Relaxed crystal structures

Cu3Mg2SbO6 (C2/m), relaxed in HSE06:
{"group": "C2/m", "cell": {"a": 5.371, "b": 9.308, "c": 6.014, "beta": 107.58}, "sites": [["Sb", "2a", 0, 0, 0], ["Mg", "4g", 0, 0.3333, 0], ["Cu", "2d", 0, 0.5, 0.5], ["Cu", "4h", 0, 0.1573, 0.5], ["O", "4i", 0.3776, 0, 0.1782], ["O", "8j", 0.9017, 0.1587, 0.1781]]}

Cu4Mg3TeO8 (R-3m), relaxed in HSE06:
{"group": "R-3m", "cell": {"a": 6.203, "c": 17.091}, "sites": [["Te", "3a", 0, 0, 0], ["Mg", "9e", 0.5, 0, 0], ["Cu", "3b", 0, 0, 0.5], ["Cu", "9d", 0.5, 0, 0.5], ["O", "6c", 0, 0, 0.3913], ["O", "18h", 0.8481, 0.1519, 0.0594]]}

Cu4Mg3TeO8 (C2/m), relaxed in HSE06:
{"group": "C2/m", "cell": {"a": 10.764, "b": 6.248, "c": 6.01, "beta": 108.66}, "sites": [["Te", "2a", 0, 0, 0], ["Mg", "2b", 0, 0.5, 0], ["Mg", "4e", 0.25, 0.25, 0], ["Cu", "4i", 0.2417, 0, 0.518], ["Cu", "4h", 0, 0.2202, 0.5], ["O", "4i", 0.6963, 0, 0.1629], ["O", "4i", 0.1826, 0, 0.1872], ["O", "8j", 0.9548, 0.2273, 0.1772]]}
